Relaxed structures from a DFT study of SiCl2 adsorbed on Co/Si-terminated CoSi(100) precovered with 10.2 O per nm²

They can include metastable forms and reference structures, such as a clean host or a free molecule. Learned potentials proposed many of the starting structures, and made any amorphous part.

A slab (Cl2Co48O12Si49), relaxed in rev-vdW-DF2 with the first 48 atoms held:
111
Lattice="12.4992 0 0 -3.1248 9.3744 0 0 0 22.5" pbc="T T F"
Co 0 2.219 6
Co 6.25 2.219 6
Co 3.125 5.344 6
Co 9.374 5.344 6
Co 0 8.469 6
Co 6.25 8.469 6
Si 0.983 0 6.055
Si 7.232 0 6.055
Si 4.107 3.125 6.055
Si 10.357 3.125 6.055
Si 0.983 6.25 6.055
Si 7.232 6.25 6.055
Si 4.687 0.58 6.874
Si 10.937 0.58 6.874
Co 2.468 1.562 6.929
Co 8.718 1.562 6.929
Si 1.562 3.704 6.874
Si 7.812 3.704 6.874
Co -0.657 4.687 6.929
Co 5.593 4.687 6.929
Si -1.562 6.829 6.874
Si 4.687 6.829 6.874
Co 2.468 7.812 6.929
Co 8.718 7.812 6.929
Co 4.687 2.468 8.21
Co 10.937 2.468 8.21
Co 1.562 5.593 8.21
Co 7.812 5.593 8.21
Co -1.562 8.718 8.21
Co 4.687 8.718 8.21
Si 0.58 1.562 8.264
Si 6.829 1.562 8.264
Si 3.704 4.687 8.264
Si 9.954 4.687 8.264
Si 0.58 7.812 8.264
Si 6.829 7.812 8.264
Co 5.344 0 9.139
Co 11.594 0 9.139
Si 3.125 0.983 9.084
Si 9.374 0.983 9.084
Co 2.219 3.125 9.139
Co 8.469 3.125 9.139
Si 0 4.107 9.084
Si 6.25 4.107 9.084
Co -0.906 6.25 9.139
Co 5.344 6.25 9.139
Si 3.125 7.232 9.084
Si 9.374 7.232 9.084
Co 0.002 2.248 10.38
Co 6.291 2.265 10.407
Co 3.114 5.346 10.399
Co 9.383 5.37 10.386
Co -0.021 8.472 10.4
Co 6.251 8.494 10.44
Si 0.992 0.041 10.5
Si 7.205 0.037 10.517
Si 4.119 3.102 10.496
Si 10.336 3.177 10.523
Si 7.243 6.246 10.497
Si 0.924 6.282 10.704
Si 10.954 0.551 11.236
Si -1.562 6.876 11.217
Si 4.608 0.504 11.328
Co 2.471 1.594 11.341
Si 1.536 3.71 11.303
Si 7.898 3.787 11.316
Co -0.612 4.647 11.345
Co 5.648 4.675 11.31
Si 4.639 6.804 11.253
Co 2.47 7.798 11.333
Co 8.674 1.579 11.405
Co 8.736 7.773 11.35
Co 10.959 2.341 12.512
Co 4.821 2.409 12.59
Co 4.683 8.617 12.575
Co 1.819 5.517 12.725
Co -1.591 8.856 12.651
Si 3.929 4.647 12.805
Co 7.829 5.704 12.805
Si 6.923 7.842 12.812
Si 0.628 1.811 12.895
Si 7.045 1.579 13.065
Co -0.535 6.372 13.158
Co 11.813 0.107 13.341
Co 5.328 0.233 13.411
Co 2.266 3.32 13.431
Co 8.723 3.396 13.438
Si 6.322 4.04 13.427
Co 5.385 6.386 13.373
Si 9.746 6.765 13.373
Si 9.469 1.058 13.552
Si 10.938 4.268 13.623
Si 2.812 7.333 13.555
O -2.725 8.255 14.145
Si 2.636 0.733 14.223
O 4.134 1.488 14.188
O 6.999 8.987 14.19
O 4.958 4.724 14.296
O 4.292 7.572 14.282
O 8.151 1.589 14.481
O 1.48 1.922 14.522
O 1.774 4.719 14.582
O 1.806 8.123 14.66
Si 8.303 4.952 14.945
Si 0.272 5.25 14.981
Si 0.181 7.641 14.953
O -0.83 4.051 15.157
O -0.42 9.064 15.516
O 0.339 6.447 16.124
Cl 6.963 4.144 16.341
Cl 9.424 6.104 16.278

A slab (Cl2Co48O12Si49), relaxed in rev-vdW-DF2 with the first 48 atoms held:
111
Lattice="12.4992 0 0 -3.1248 9.3744 0 0 0 22.5" pbc="T T F"
Co 0 2.219 6
Co 6.25 2.219 6
Co 3.125 5.344 6
Co 9.374 5.344 6
Co 0 8.469 6
Co 6.25 8.469 6
Si 0.983 0 6.055
Si 7.232 0 6.055
Si 4.107 3.125 6.055
Si 10.357 3.125 6.055
Si 0.983 6.25 6.055
Si 7.232 6.25 6.055
Si 4.687 0.58 6.874
Si 10.937 0.58 6.874
Co 2.468 1.562 6.929
Co 8.718 1.562 6.929
Si 1.562 3.704 6.874
Si 7.812 3.704 6.874
Co -0.657 4.687 6.929
Co 5.593 4.687 6.929
Si -1.562 6.829 6.874
Si 4.687 6.829 6.874
Co 2.468 7.812 6.929
Co 8.718 7.812 6.929
Co 4.687 2.468 8.21
Co 10.937 2.468 8.21
Co 1.562 5.593 8.21
Co 7.812 5.593 8.21
Co -1.562 8.718 8.21
Co 4.687 8.718 8.21
Si 0.58 1.562 8.264
Si 6.829 1.562 8.264
Si 3.704 4.687 8.264
Si 9.954 4.687 8.264
Si 0.58 7.812 8.264
Si 6.829 7.812 8.264
Co 5.344 0 9.139
Co 11.594 0 9.139
Si 3.125 0.983 9.084
Si 9.374 0.983 9.084
Co 2.219 3.125 9.139
Co 8.469 3.125 9.139
Si 0 4.107 9.084
Si 6.25 4.107 9.084
Co -0.906 6.25 9.139
Co 5.344 6.25 9.139
Si 3.125 7.232 9.084
Si 9.374 7.232 9.084
Co -0.007 2.25 10.389
Co 6.303 2.257 10.416
Co 3.099 5.339 10.394
Co 9.384 5.364 10.383
Co -0.004 8.463 10.392
Si 0.999 0.043 10.47
Si 4.123 3.099 10.492
Si 7.245 6.231 10.46
Co 6.215 8.497 10.456
Si 7.2 0.058 10.551
Si 10.339 3.172 10.565
Si 0.927 6.279 10.678
Si 4.619 6.784 11.248
Si -1.587 6.862 11.21
Si 4.607 0.494 11.347
Si 10.938 0.56 11.262
Co 2.48 1.605 11.303
Si 1.511 3.71 11.305
Si 7.904 3.763 11.316
Co 5.63 4.657 11.305
Co 2.461 7.795 11.336
Co 8.734 7.804 11.299
Co -0.627 4.68 11.383
Co 8.719 1.555 11.516
Co 4.802 2.392 12.587
Co 11.06 2.353 12.57
Si 6.876 7.766 12.649
Co 4.611 8.562 12.627
Co -1.514 8.844 12.571
Co 1.76 5.524 12.733
Co 7.86 5.73 12.708
Si 0.705 1.617 12.841
Si 3.904 4.619 12.83
Si 7.089 1.567 13.143
Co -0.608 6.504 13.178
Co 2.212 3.324 13.41
Si 6.328 4.019 13.398
Co 5.36 6.331 13.362
Si 9.641 7.187 13.385
Co 8.66 9.336 13.408
Co 5.35 0.246 13.45
Co 8.633 3.439 13.47
Si 10.783 4.44 13.548
Si 2.73 7.313 13.575
Si 9.559 1.107 13.812
O 6.807 8.816 14.009
Si 2.617 0.706 14.22
O 4.113 1.47 14.186
O 4.989 4.672 14.316
O 4.24 7.502 14.259
O 11.069 1.521 14.415
O 1.468 1.911 14.472
O 8.174 1.607 14.601
O 1.657 4.687 14.564
O 1.786 8.144 14.707
Si 8.289 5.153 14.851
Si 0.176 5.285 14.94
Si 0.155 7.678 14.978
O -1.02 4.188 15.101
O -0.483 9.081 15.552
Cl 9.348 6.657 15.98
O 0.282 6.456 16.114
Cl 7.113 4.501 16.441

A slab (Cl2Co48O12Si49), relaxed in rev-vdW-DF2 with the first 48 atoms held:
111
Lattice="12.4992 0 0 -3.1248 9.3744 0 0 0 22.5" pbc="T T F"
Co 0 2.219 6
Co 6.25 2.219 6
Co 3.125 5.344 6
Co 9.374 5.344 6
Co 0 8.469 6
Co 6.25 8.469 6
Si 0.983 0 6.055
Si 7.232 0 6.055
Si 4.107 3.125 6.055
Si 10.357 3.125 6.055
Si 0.983 6.25 6.055
Si 7.232 6.25 6.055
Si 4.687 0.58 6.874
Si 10.937 0.58 6.874
Co 2.468 1.562 6.929
Co 8.718 1.562 6.929
Si 1.562 3.704 6.874
Si 7.812 3.704 6.874
Co -0.657 4.687 6.929
Co 5.593 4.687 6.929
Si -1.562 6.829 6.874
Si 4.687 6.829 6.874
Co 2.468 7.812 6.929
Co 8.718 7.812 6.929
Co 4.687 2.468 8.21
Co 10.937 2.468 8.21
Co 1.562 5.593 8.21
Co 7.812 5.593 8.21
Co -1.562 8.718 8.21
Co 4.687 8.718 8.21
Si 0.58 1.562 8.264
Si 6.829 1.562 8.264
Si 3.704 4.687 8.264
Si 9.954 4.687 8.264
Si 0.58 7.812 8.264
Si 6.829 7.812 8.264
Co 5.344 0 9.139
Co 11.594 0 9.139
Si 3.125 0.983 9.084
Si 9.374 0.983 9.084
Co 2.219 3.125 9.139
Co 8.469 3.125 9.139
Si 0 4.107 9.084
Si 6.25 4.107 9.084
Co -0.906 6.25 9.139
Co 5.344 6.25 9.139
Si 3.125 7.232 9.084
Si 9.374 7.232 9.084
Co -0.026 2.244 10.399
Co 6.28 2.26 10.418
Co 3.12 5.367 10.408
Co 9.383 5.353 10.389
Co -0.012 8.461 10.404
Co 6.228 8.478 10.407
Si 0.988 0.032 10.491
Si 7.206 0.032 10.528
Si 4.114 3.111 10.492
Si 7.239 6.241 10.488
Si 10.323 3.16 10.602
Si 0.936 6.3 10.712
Si 10.909 0.541 11.212
Si -1.559 6.87 11.216
Si 4.6 0.511 11.324
Co 2.47 1.59 11.308
Si 1.54 3.711 11.297
Si 7.882 3.784 11.306
Co 5.626 4.689 11.307
Si 4.661 6.833 11.271
Co 8.759 7.756 11.298
Co 8.659 1.571 11.44
Co -0.595 4.642 11.367
Co 2.524 7.823 11.367
Co 10.958 2.241 12.626
Co 4.767 2.421 12.602
Co -1.636 8.849 12.646
Co 1.803 5.518 12.727
Si 6.958 7.878 12.703
Co 4.766 8.681 12.683
Si 0.674 1.732 12.829
Si 3.913 4.684 12.816
Co 7.832 5.692 12.764
Si 6.921 1.636 13.034
Co -0.561 6.369 13.161
Co 11.672 0.012 13.32
Co 5.259 0.223 13.41
Co 2.268 3.308 13.418
Co 8.653 3.39 13.428
Si 6.292 4.076 13.419
Co 5.433 6.431 13.384
Si 9.724 6.794 13.364
Si 9.21 0.917 13.635
Si 10.878 4.296 13.595
Si 2.793 7.333 13.576
Si 2.59 0.697 14.235
O 4.071 1.488 14.192
O 9.705 8.257 14.18
O 4.941 4.767 14.295
O 4.283 7.588 14.286
O 10.649 1.158 14.405
O 7.975 1.704 14.49
O 1.425 1.897 14.477
O 1.737 4.685 14.576
O 1.778 8.113 14.68
Si 8.286 4.957 14.935
Si 0.237 5.221 14.969
Si 0.151 7.617 14.963
O -0.886 4.039 15.122
O -0.453 9.04 15.535
O 0.31 6.412 16.121
Cl 6.92 4.211 16.339
Cl 9.423 6.095 16.266

A slab (Co48O12Si48, net moment 1.1 μB), relaxed in rev-vdW-DF2 with the first 48 atoms held:
108
Lattice="12.4992 0 0 -3.1248 9.3744 0 0 0 22.5" pbc="T T F"
Co 0 2.219 6
Co 6.25 2.219 6
Co 3.125 5.344 6
Co 9.374 5.344 6
Co 0 8.469 6
Co 6.25 8.469 6
Si 0.983 0 6.055
Si 7.232 0 6.055
Si 4.107 3.125 6.055
Si 10.357 3.125 6.055
Si 0.983 6.25 6.055
Si 7.232 6.25 6.055
Si 4.687 0.58 6.874
Si 10.937 0.58 6.874
Co 2.468 1.562 6.929
Co 8.718 1.562 6.929
Si 1.562 3.704 6.874
Si 7.812 3.704 6.874
Co -0.657 4.687 6.929
Co 5.593 4.687 6.929
Si -1.562 6.829 6.874
Si 4.687 6.829 6.874
Co 2.468 7.812 6.929
Co 8.718 7.812 6.929
Co 4.687 2.468 8.21
Co 10.937 2.468 8.21
Co 1.562 5.593 8.21
Co 7.812 5.593 8.21
Co -1.562 8.718 8.21
Co 4.687 8.718 8.21
Si 0.58 1.562 8.264
Si 6.829 1.562 8.264
Si 3.704 4.687 8.264
Si 9.954 4.687 8.264
Si 0.58 7.812 8.264
Si 6.829 7.812 8.264
Co 5.344 0 9.139
Co 11.594 0 9.139
Si 3.125 0.983 9.084
Si 9.374 0.983 9.084
Co 2.219 3.125 9.139
Co 8.469 3.125 9.139
Si 0 4.107 9.084
Si 6.25 4.107 9.084
Co -0.906 6.25 9.139
Co 5.344 6.25 9.139
Si 3.125 7.232 9.084
Si 9.374 7.232 9.084
Co 0.012 2.252 10.385
Co 6.282 2.254 10.404
Co 3.102 5.351 10.394
Co 9.398 5.372 10.376
Co -0.017 8.471 10.411
Co 6.249 8.506 10.437
Si 0.996 0.037 10.521
Si 7.203 0.035 10.52
Si 4.112 3.108 10.517
Si 10.343 3.178 10.525
Si 7.236 6.264 10.458
Si 0.928 6.28 10.729
Si 10.963 0.569 11.242
Si -1.568 6.881 11.221
Si 4.614 0.519 11.335
Si 1.548 3.715 11.319
Si 7.865 3.764 11.267
Co -0.601 4.652 11.349
Co 5.614 4.671 11.315
Si 4.631 6.791 11.262
Co 8.749 7.799 11.315
Co 2.47 1.59 11.359
Co 8.689 1.568 11.405
Co 2.471 7.798 11.351
Co 10.983 2.363 12.525
Co 4.854 2.433 12.616
Co 7.817 5.712 12.573
Co 4.677 8.613 12.573
Co -1.595 8.831 12.694
Co 1.869 5.522 12.762
Si 6.931 7.852 12.752
Si 0.636 1.784 12.911
Si 4 4.62 12.925
Si 7.058 1.61 13.056
Co -0.479 6.419 13.134
Co 8.707 3.467 13.348
Co 11.826 0.07 13.373
Co 5.346 0.25 13.416
Co 5.416 6.4 13.387
Si 9.691 6.639 13.362
Co 2.276 3.328 13.453
Si 6.444 4.133 13.466
Si 9.494 1.114 13.566
Si 10.937 4.336 13.604
Si 2.832 7.35 13.581
O 6.964 8.993 14.148
Si 2.646 0.744 14.225
O 4.148 1.496 14.196
O 9.742 8.126 14.158
O 4.317 7.584 14.298
O 5.096 4.741 14.396
O 8.164 1.641 14.471
O 1.489 1.933 14.53
O 1.75 4.716 14.603
O 1.832 8.153 14.684
Si 0.258 5.287 14.986
Si 0.202 7.678 14.954
O -0.899 4.143 15.173
O -0.412 9.09 15.529
O 0.332 6.484 16.125
